Relaxed crystal structures

RbLuS2 (R-3m), relaxed in PBE:
{"group": "R-3m", "cell": {"a": 4.001, "c": 22.988}, "sites": [["Rb", "3a", 0, 0, 0], ["Lu", "3b", 0, 0, 0.5], ["S", "6c", 0, 0, 0.2297]]}

CsLuS2 (R-3m), relaxed in PBE:
{"group": "R-3m", "cell": {"a": 4.028, "c": 24.094}, "sites": [["Cs", "3a", 0, 0, 0], ["Lu", "3b", 0, 0, 0.5], ["S", "6c", 0, 0, 0.2263]]}

RbLaSe2 (R-3m), relaxed in PBE:
{"group": "R-3m", "cell": {"a": 4.48, "c": 23.983}, "sites": [["Rb", "3a", 0, 0, 0], ["La", "3b", 0, 0, 0.5], ["Se", "6c", 0, 0, 0.2337]]}

CsTbS2 (R-3m), relaxed in PBE:
{"group": "R-3m", "cell": {"a": 4.126, "c": 24.184}, "sites": [["Cs", "3a", 0, 0, 0], ["Tb", "3b", 0, 0, 0.5], ["S", "6c", 0, 0, 0.2274]]}
